Relaxed structures: Ba2Zr3O8

In Ba2Zr3O8, one Zr atom in 6 (site 1 of 2) was replaced by Lu, Hf or Ta. All runs used one cell of 26 atoms, in which the atoms and the lattice relaxed.

Ba2Zr3O8 (C2/m), relaxed in SOGGA11 (VASP):
{"group": "C2/m", "cell": {"a": 12.884, "b": 6.624, "c": 5.584, "beta": 111.37}, "sites": [["Ba", "4i", 0.2136, 0.5, 0.1641], ["O", "4i", 0.0905, 0, 0.4036], ["O", "4i", 0.0984, 0.5, 0.4742], ["O", "8j", 0.0939, 0.2168, 0.89], ["Zr", "2a", 0, 0, 0], ["Zr", "4h", 0, 0.2612, 0.5]]}

Ba2Zr3O8 (C2/m), relaxed in r2SCANh (our DFT code):
{"group": "C2/m", "cell": {"a": 12.525, "b": 6.617, "c": 5.553, "beta": 110.55}, "sites": [["Ba", "4i", 0.2186, 0.5, 0.1648], ["O", "4i", 0.091, 0, 0.4026], ["O", "4i", 0.1006, 0.5, 0.4727], ["O", "8j", 0.0955, 0.2145, 0.8856], ["Zr", "2a", 0, 0, 0], ["Zr", "4h", 0, 0.2618, 0.5]]}

Lu substituting for Zr (site 1 of 2) in Ba2Zr3O8 (C2/m), 1 in 6, spin-polarized, relaxed in r2SCAN (our DFT code):
{"group": "C2/m", "cell": {"a": 12.542, "b": 6.612, "c": 11.292, "beta": 110.94}, "sites": [["Ba", "4i", 0.2176, 0.5, 0.0851], ["Ba", "4i", 0.2186, 0.5, 0.5822], ["Lu", "2a", 0, 0, 0], ["O", "4i", 0.0898, 0, 0.2075], ["O", "4i", 0.0925, 0, 0.6991], ["O", "4i", 0.0999, 0.5, 0.2381], ["O", "4i", 0.1014, 0.5, 0.7333], ["O", "8j", 0.0956, 0.2149, 0.4438], ["O", "8j", 0.0993, 0.2181, 0.9378], ["Zr", "2c", 0, 0, 0.5], ["Zr", "8j", 0.0005, 0.2609, 0.748]]}

Lu substituting for Zr (site 1 of 2) in Ba2Zr3O8 (C2/m), 1 in 6, spin-polarized, relaxed in PBEsol (our DFT code):
{"group": "C2/m", "cell": {"a": 12.409, "b": 6.579, "c": 11.226, "beta": 111.0}, "sites": [["Ba", "4i", 0.2178, 0.5, 0.0845], ["Ba", "4i", 0.219, 0.5, 0.582], ["Lu", "2a", 0, 0, 0], ["O", "4i", 0.0907, 0, 0.2081], ["O", "4i", 0.0932, 0, 0.6994], ["O", "4i", 0.1002, 0.5, 0.237], ["O", "4i", 0.1014, 0.5, 0.7314], ["O", "8j", 0.0972, 0.2145, 0.4444], ["O", "8j", 0.1009, 0.2181, 0.9379], ["Zr", "2c", 0, 0, 0.5], ["Zr", "8j", 0.0007, 0.261, 0.7482]]}

Lu substituting for Zr (site 1 of 2) in Ba2Zr3O8 (C2/m), 1 in 6, spin-polarized, relaxed in SOGGA11 (VASP):
{"group": "C2/m", "cell": {"a": 12.92, "b": 6.6, "c": 11.407, "beta": 111.95}, "sites": [["Ba", "4i", 0.2132, 0.5, 0.5838], ["Ba", "4i", 0.2191, 0.5, 0.0847], ["Lu", "2a", 0, 0, 0], ["O", "4i", 0.0893, 0, 0.2109], ["O", "4i", 0.0918, 0, 0.6986], ["O", "4i", 0.0965, 0.5, 0.238], ["O", "4i", 0.0984, 0.5, 0.7322], ["O", "8j", 0.0932, 0.2178, 0.4463], ["O", "8j", 0.1002, 0.2201, 0.9378], ["Zr", "2c", 0, 0, 0.5], ["Zr", "8j", 0.0001, 0.2602, 0.2534]]}

Lu substituting for Zr (site 1 of 2) in Ba2Zr3O8 (C2/m), 1 in 6, spin-polarized, relaxed in HSE06 (our DFT code):
{"group": "C2/m", "cell": {"a": 12.581, "b": 6.553, "c": 11.322, "beta": 110.77}, "sites": [["Ba", "4i", 0.2184, 0.5, 0.5842], ["Ba", "4i", 0.2187, 0.5, 0.0872], ["Lu", "2a", 0, 0, 0], ["O", "4i", 0.0893, 0, 0.2088], ["O", "4i", 0.0916, 0, 0.6975], ["O", "4i", 0.0985, 0.5, 0.2356], ["O", "4i", 0.0997, 0.5, 0.7326], ["O", "8j", 0.0949, 0.2163, 0.4435], ["O", "8j", 0.1016, 0.2158, 0.9369], ["Zr", "2c", 0, 0, 0.5], ["Zr", "8j", 0.0008, 0.2594, 0.2539]]}

Hf substituting for Zr (site 1 of 2) in Ba2Zr3O8 (C2/m), 1 in 6, relaxed in r2SCAN (our DFT code):
{"group": "C2/m", "cell": {"a": 12.543, "b": 6.631, "c": 11.088, "beta": 110.52}, "sites": [["Ba", "4i", 0.2187, 0.5, 0.5828], ["Ba", "4i", 0.2187, 0.5, 0.0816], ["Hf", "2a", 0, 0, 0], ["O", "4i", 0.091, 0, 0.7018], ["O", "4i", 0.0914, 0, 0.2001], ["O", "4i", 0.101, 0.5, 0.7379], ["O", "4i", 0.1011, 0.5, 0.2362], ["O", "8j", 0.0953, 0.2137, 0.9441], ["O", "8j", 0.0958, 0.2146, 0.4428], ["Zr", "2c", 0, 0, 0.5], ["Zr", "8j", 0.0002, 0.2619, 0.2493]]}

Hf substituting for Zr (site 1 of 2) in Ba2Zr3O8 (C2/m), 1 in 6, relaxed in PBEsol (our DFT code):
{"group": "C2/m", "cell": {"a": 12.41, "b": 6.596, "c": 11.027, "beta": 110.48}, "sites": [["Ba", "4i", 0.2191, 0.5, 0.5824], ["Ba", "4i", 0.2191, 0.5, 0.0815], ["Hf", "2a", 0, 0, 0], ["O", "4i", 0.0917, 0, 0.702], ["O", "4i", 0.0921, 0, 0.2006], ["O", "4i", 0.1014, 0.5, 0.7365], ["O", "4i", 0.1014, 0.5, 0.2351], ["O", "8j", 0.0967, 0.2139, 0.9444], ["O", "8j", 0.0972, 0.2145, 0.4433], ["Zr", "2c", 0, 0, 0.5], ["Zr", "8j", 0.0001, 0.2618, 0.2494]]}

Hf substituting for Zr (site 1 of 2) in Ba2Zr3O8 (C2/m), 1 in 6, relaxed in SOGGA11 (VASP):
{"group": "C2/m", "cell": {"a": 12.891, "b": 6.625, "c": 11.136, "beta": 111.34}, "sites": [["Ba", "4i", 0.2131, 0.5, 0.0815], ["Ba", "4i", 0.2137, 0.5, 0.5825], ["Hf", "2a", 0, 0, 0], ["O", "4i", 0.0903, 0, 0.7022], ["O", "4i", 0.0907, 0, 0.2007], ["O", "4i", 0.0985, 0.5, 0.7381], ["O", "4i", 0.0986, 0.5, 0.2369], ["O", "8j", 0.0934, 0.2161, 0.946], ["O", "8j", 0.0939, 0.2168, 0.4449], ["Zr", "2c", 0, 0, 0.5], ["Zr", "8j", 0.0001, 0.2612, 0.2494]]}

Hf substituting for Zr (site 1 of 2) in Ba2Zr3O8 (C2/m), 1 in 6, relaxed in r2SCANh (our DFT code):
{"group": "C2/m", "cell": {"a": 12.526, "b": 6.619, "c": 11.071, "beta": 110.52}, "sites": [["Ba", "4i", 0.2186, 0.5, 0.5827], ["Ba", "4i", 0.2187, 0.5, 0.0816], ["Hf", "2a", 0, 0, 0], ["O", "4i", 0.0908, 0, 0.7017], ["O", "4i", 0.0911, 0, 0.2002], ["O", "4i", 0.1008, 0.5, 0.7377], ["O", "4i", 0.1009, 0.5, 0.2361], ["O", "8j", 0.0951, 0.2137, 0.9439], ["O", "8j", 0.0956, 0.2145, 0.4427], ["Zr", "2c", 0, 0, 0.5], ["Zr", "8j", 0.0002, 0.2618, 0.2493]]}

Hf substituting for Zr (site 1 of 2) in Ba2Zr3O8 (C2/m), 1 in 6, relaxed in HSE06 (our DFT code):
{"group": "C2/m", "cell": {"a": 12.525, "b": 6.614, "c": 11.072, "beta": 110.52}, "sites": [["Ba", "4i", 0.2184, 0.5, 0.5826], ["Ba", "4i", 0.2185, 0.5, 0.0819], ["Hf", "2a", 0, 0, 0], ["O", "4i", 0.0906, 0, 0.7014], ["O", "4i", 0.091, 0, 0.2004], ["O", "4i", 0.0999, 0.5, 0.7361], ["O", "4i", 0.1, 0.5, 0.2352], ["O", "8j", 0.0953, 0.2141, 0.9435], ["O", "8j", 0.0956, 0.2144, 0.4427], ["Zr", "2c", 0, 0, 0.5], ["Zr", "8j", 0.0001, 0.2619, 0.2496]]}

Ta substituting for Zr (site 1 of 2) in Ba2Zr3O8 (C2/m), 1 in 6, relaxed in r2SCAN (our DFT code):
{"group": "C2/m", "cell": {"a": 12.558, "b": 6.654, "c": 10.897, "beta": 110.11}, "sites": [["Ba", "4i", 0.2185, 0.5, 0.584], ["Ba", "4i", 0.2216, 0.5, 0.0799], ["O", "4i", 0.0897, 0, 0.7056], ["O", "4i", 0.092, 0, 0.1958], ["O", "4i", 0.1009, 0.5, 0.7441], ["O", "4i", 0.1023, 0.5, 0.2333], ["O", "8j", 0.0957, 0.2053, 0.9517], ["O", "8j", 0.0976, 0.2138, 0.4429], ["Ta", "2a", 0, 0, 0], ["Zr", "2c", 0, 0, 0.5], ["Zr", "8j", 0.0022, 0.2621, 0.2477]]}

Ta substituting for Zr (site 1 of 2) in Ba2Zr3O8 (C2/m), 1 in 6, relaxed in PBEsol (our DFT code):
{"group": "C2/m", "cell": {"a": 12.426, "b": 6.619, "c": 10.83, "beta": 110.07}, "sites": [["Ba", "4i", 0.219, 0.5, 0.5835], ["Ba", "4i", 0.222, 0.5, 0.0799], ["O", "4i", 0.0904, 0, 0.7061], ["O", "4i", 0.0928, 0, 0.1963], ["O", "4i", 0.1014, 0.5, 0.7427], ["O", "4i", 0.1026, 0.5, 0.2324], ["O", "8j", 0.0971, 0.2059, 0.952], ["O", "8j", 0.0991, 0.2136, 0.4434], ["Ta", "2a", 0, 0, 0], ["Zr", "2c", 0, 0, 0.5], ["Zr", "8j", 0.0021, 0.2621, 0.248]]}

Ta substituting for Zr (site 1 of 2) in Ba2Zr3O8 (C2/m), 1 in 6, relaxed in SOGGA11 (VASP):
{"group": "C2/m", "cell": {"a": 12.789, "b": 6.641, "c": 10.944, "beta": 110.13}, "sites": [["Ba", "4i", 0.2148, 0.5, 0.5821], ["Ba", "4i", 0.2229, 0.5, 0.0838], ["O", "4i", 0.0891, 0, 0.7047], ["O", "4i", 0.0929, 0, 0.1965], ["O", "4i", 0.0963, 0.5, 0.7399], ["O", "4i", 0.1012, 0.5, 0.2325], ["O", "8j", 0.0955, 0.2073, 0.9518], ["O", "8j", 0.0965, 0.2155, 0.4438], ["Ta", "2a", 0, 0, 0], ["Zr", "2c", 0, 0, 0.5], ["Zr", "8j", 0.0033, 0.2616, 0.2478]]}

Ta substituting for Zr (site 1 of 2) in Ba2Zr3O8 (C2/m), 1 in 6, relaxed in HSE06 (our DFT code):
{"group": "C2/m", "cell": {"a": 12.54, "b": 6.629, "c": 10.874, "beta": 110.06}, "sites": [["Ba", "4i", 0.2183, 0.5, 0.5836], ["Ba", "4i", 0.2218, 0.5, 0.0801], ["O", "4i", 0.0891, 0, 0.7053], ["O", "4i", 0.0921, 0, 0.1969], ["O", "4i", 0.0988, 0.5, 0.7414], ["O", "4i", 0.1011, 0.5, 0.2313], ["O", "8j", 0.0961, 0.2052, 0.9512], ["O", "8j", 0.0973, 0.2138, 0.4428], ["Ta", "2a", 0, 0, 0], ["Zr", "2c", 0, 0, 0.5], ["Zr", "8j", 0.0026, 0.2618, 0.2477]]}
